Relaxed surfaces of Sr3B2O6 (R-3c)

Miller indices refer to the conventional cell with roughly a = 9.0 Å, c = 12.6 Å. A slab's termination, or an adsorbate's site, needn't be the most stable one. Unless it was free, the lattice is the bulk crystal's, which may come from another functional.

A (11-20) slab with CO added as an adsorbate (8 B, 1 C, 25 O and 12 Sr atoms), relaxed in r2SCAN with the first 15 atoms held:
46
Lattice="6.6921 0 0 1.1325 9.791 0 0 0 23.1391" pbc="T T F"
Sr 0.965 0.733 6.637
Sr 2.942 4.168 6.641
O 1.409 6.144 6.709
O 3.628 8.554 6.706
Sr 5.876 7.375 6.859
O 3.304 1.805 7.241
O 0.605 3.087 7.243
O 5.269 0.286 7.36
O 5.326 4.596 7.361
B 4.277 1.092 7.934
B 6.321 3.8 7.934
B 1.454 6.074 8.064
B 3.583 8.622 8.062
O 2.397 5.247 8.717
O 2.641 9.45 8.716
O 4.516 7.939 8.848
O 7.221 6.763 8.855
O 4.228 1.169 9.346
O 6.377 3.719 9.346
Sr 1.968 2.481 9.446
Sr 4.696 5.597 9.667
Sr 7.047 9.088 9.655
Sr 1.376 5.634 11.005
Sr 3.728 9.128 10.96
Sr 5.332 2.432 11.182
O 3.091 3.761 11.244
O 0.934 1.218 11.324
O 3.853 6.797 11.785
O 1.179 7.976 11.789
O 5.763 5.33 11.926
O 6.01 9.5 11.923
B 4.791 6.12 12.575
B 6.937 8.657 12.573
B 0.973 1.104 12.731
B 3.011 3.777 12.655
O 1.977 4.494 13.248
O 1.946 0.265 13.294
O 4.004 3.077 13.335
O 6.702 1.809 13.443
Sr 2.562 7.502 13.793
O 4.721 6.175 13.932
O 6.971 8.571 13.929
Sr 4.342 0.757 14.041
Sr 6.269 4.204 14.002
C 1.54 2.832 15.636
O 2.421 2.147 15.818

A (11-20) slab with CO added as an adsorbate (8 B, 1 C, 25 O and 12 Sr atoms), relaxed in r2SCAN with the first 15 atoms held:
46
Lattice="6.6921 0 0 1.1325 9.791 0 0 0 23.1391" pbc="T T F"
Sr 0.965 0.733 6.637
Sr 2.942 4.168 6.641
O 1.409 6.144 6.709
O 3.628 8.554 6.706
Sr 5.876 7.375 6.859
O 3.304 1.805 7.241
O 0.605 3.087 7.243
O 5.269 0.286 7.36
O 5.326 4.596 7.361
B 4.277 1.092 7.934
B 6.321 3.8 7.934
B 1.454 6.074 8.064
B 3.583 8.622 8.062
O 2.397 5.247 8.717
O 2.641 9.45 8.716
O 4.516 7.939 8.848
O 7.22 6.763 8.854
O 4.228 1.17 9.346
O 6.376 3.719 9.347
Sr 1.965 2.475 9.447
Sr 4.696 5.597 9.663
Sr 7.049 9.09 9.658
Sr 1.368 5.625 11
Sr 3.726 9.121 10.962
Sr 5.324 2.438 11.186
O 0.921 1.206 11.316
O 3.075 3.749 11.257
O 3.856 6.788 11.782
O 1.173 7.965 11.791
O 5.756 5.308 11.922
O 6.007 9.495 11.926
B 4.792 6.109 12.571
B 6.936 8.652 12.576
B 0.969 1.098 12.722
B 3.001 3.784 12.67
O 1.946 0.268 13.287
O 1.978 4.523 13.258
O 6.704 1.811 13.436
O 3.988 3.078 13.353
Sr 2.551 7.466 13.788
O 4.73 6.172 13.928
O 6.977 8.574 13.932
Sr 4.336 0.751 14.038
Sr 6.269 4.202 14.009
C 1.478 2.736 15.656
O 2.357 2.05 15.848

A (11-20) slab with H2O added as an adsorbate (8 B, 2 H, 25 O and 12 Sr atoms), relaxed in r2SCAN with the first 15 atoms held:
47
Lattice="6.6921 0 0 1.1325 9.791 0 0 0 23.1391" pbc="T T F"
Sr 0.965 0.733 6.637
Sr 2.942 4.168 6.641
O 1.409 6.144 6.709
O 3.628 8.554 6.706
Sr 5.876 7.375 6.859
O 3.304 1.805 7.241
O 0.605 3.087 7.243
O 5.269 0.286 7.36
O 5.326 4.596 7.361
B 4.277 1.092 7.934
B 6.321 3.8 7.934
B 1.454 6.074 8.064
B 3.583 8.622 8.062
O 2.397 5.247 8.717
O 2.641 9.45 8.716
O 7.217 6.76 8.853
O 4.513 7.938 8.855
O 4.242 1.184 9.337
O 6.391 3.729 9.349
Sr 1.977 2.424 9.428
Sr 7.001 9.079 9.635
Sr 4.69 5.582 9.677
Sr 1.345 5.654 10.971
Sr 3.638 9.064 11.026
Sr 5.397 2.393 11.195
O 3.148 3.707 11.165
O 0.966 1.243 11.374
O 3.742 6.721 11.785
O 1.134 7.983 11.78
O 5.958 9.511 11.877
O 5.734 5.355 11.987
B 3.088 3.653 12.532
B 6.867 8.655 12.537
B 4.677 6.075 12.598
B 0.944 1.122 12.791
O 1.99 4.363 13.097
O 3.995 3.008 13.303
O 1.9 0.279 13.373
O 6.647 1.823 13.462
O 4.519 6.068 13.947
O 6.845 8.555 13.89
Sr 4.298 0.705 14.04
Sr 2.376 7.457 13.955
Sr 6.168 4.275 14.146
H 2.059 4.627 14.064
O 1.389 5.477 15.292
H 1.811 5.264 16.126

A (11-20) slab with H2O added as an adsorbate (8 B, 2 H, 25 O and 12 Sr atoms), relaxed in r2SCAN with the first 15 atoms held:
47
Lattice="6.6921 0 0 1.1325 9.791 0 0 0 23.1391" pbc="T T F"
Sr 0.965 0.733 6.637
Sr 2.942 4.168 6.641
O 1.409 6.144 6.709
O 3.628 8.554 6.706
Sr 5.876 7.375 6.859
O 3.304 1.805 7.241
O 0.605 3.087 7.243
O 5.269 0.286 7.36
O 5.326 4.596 7.361
B 4.277 1.092 7.934
B 6.321 3.8 7.934
B 1.454 6.074 8.064
B 3.583 8.622 8.062
O 2.397 5.247 8.717
O 2.641 9.45 8.716
O 7.22 6.759 8.857
O 4.513 7.937 8.853
O 4.229 1.163 9.34
O 6.383 3.719 9.346
Sr 1.993 2.496 9.432
Sr 7.027 9.073 9.627
Sr 4.711 5.587 9.701
Sr 1.421 5.686 11.018
Sr 3.708 9.128 10.974
O 3.21 3.771 11.149
Sr 5.386 2.391 11.162
O 1.009 1.284 11.354
O 1.217 8.04 11.777
O 3.837 6.802 11.858
O 6.008 9.52 11.883
O 5.805 5.41 11.986
B 3.064 3.7 12.537
B 6.934 8.685 12.539
B 4.778 6.124 12.64
B 0.991 1.155 12.76
O 1.947 4.311 13.092
O 1.965 0.333 13.346
O 4.043 3.057 13.27
O 6.667 1.803 13.441
Sr 2.536 7.663 13.887
O 6.931 8.583 13.894
Sr 4.366 0.767 14.03
Sr 6.303 4.195 14.016
O 4.674 6.104 14
H 2.19 4.892 14.427
O 2.266 5.445 15.305
H 3.238 5.514 15.313

A (11-20) slab with H2O added as an adsorbate (8 B, 2 H, 25 O and 12 Sr atoms), relaxed in r2SCAN with the first 15 atoms held:
47
Lattice="6.6921 0 0 1.1325 9.791 0 0 0 23.1391" pbc="T T F"
Sr 0.965 0.733 6.637
Sr 2.942 4.168 6.641
O 1.409 6.144 6.709
O 3.628 8.554 6.706
Sr 5.876 7.375 6.859
O 3.304 1.805 7.241
O 0.605 3.087 7.243
O 5.269 0.286 7.36
O 5.326 4.596 7.361
B 4.277 1.092 7.934
B 6.321 3.8 7.934
B 1.454 6.074 8.064
B 3.583 8.622 8.062
O 2.397 5.247 8.717
O 2.641 9.45 8.716
O 7.229 6.781 8.854
O 4.509 7.94 8.86
O 4.238 1.183 9.343
O 6.393 3.742 9.343
Sr 1.919 2.334 9.434
Sr 4.673 5.59 9.615
Sr 7.001 9.115 9.699
Sr 1.286 5.507 10.931
Sr 3.566 8.97 11.06
O 0.71 1.056 11.244
Sr 5.278 2.524 11.197
O 2.959 3.608 11.219
O 3.767 6.619 11.743
O 5.684 5.15 11.876
O 1.006 7.779 12.001
O 5.866 9.349 11.98
B 4.739 5.968 12.51
B 2.914 3.724 12.62
B 6.72 8.485 12.614
B 0.797 1.07 12.666
O 1.847 0.368 13.241
O 1.924 4.52 13.174
O 3.89 3.077 13.347
O 6.508 1.759 13.358
O 4.732 6.09 13.865
Sr 4.097 0.832 13.995
Sr 2.454 6.831 13.96
O 6.565 8.436 14.043
Sr 6.337 4.226 14.119
H 6.598 7.541 14.454
O 7.387 6.099 15.448
H 6.95 6.405 16.244

A (11-20) slab (8 B, 24 O and 12 Sr atoms), relaxed in r2SCAN with the first 15 atoms held:
44
Lattice="6.6921 0 0 1.1325 9.791 0 0 0 23.1391" pbc="T T F"
Sr 0.965 0.733 6.637
Sr 2.942 4.168 6.641
O 1.409 6.144 6.709
O 3.628 8.554 6.706
Sr 5.876 7.375 6.859
O 3.304 1.805 7.241
O 0.605 3.087 7.243
O 5.269 0.286 7.36
O 5.326 4.596 7.361
B 4.277 1.092 7.934
B 6.321 3.8 7.934
B 1.454 6.074 8.064
B 3.583 8.622 8.062
O 2.397 5.247 8.717
O 2.641 9.45 8.716
O 4.513 7.936 8.849
O 7.218 6.763 8.853
O 4.229 1.178 9.346
O 6.377 3.726 9.347
Sr 1.945 2.434 9.453
Sr 4.695 5.606 9.648
Sr 7.044 9.099 9.676
Sr 1.338 5.587 10.976
Sr 3.683 9.079 10.985
Sr 5.287 2.461 11.186
O 0.85 1.152 11.277
O 3.002 3.699 11.306
O 3.852 6.741 11.779
O 1.152 7.917 11.798
O 5.729 5.232 11.915
O 5.969 9.426 11.931
B 4.789 6.062 12.566
B 6.918 8.608 12.586
B 0.916 1.093 12.691
B 2.962 3.799 12.717
O 1.917 0.305 13.265
O 1.975 4.61 13.289
O 6.639 1.815 13.381
O 3.941 3.094 13.409
Sr 2.503 7.316 13.782
O 4.751 6.143 13.922
O 6.972 8.55 13.942
Sr 4.299 0.73 13.997
Sr 6.272 4.166 14.003
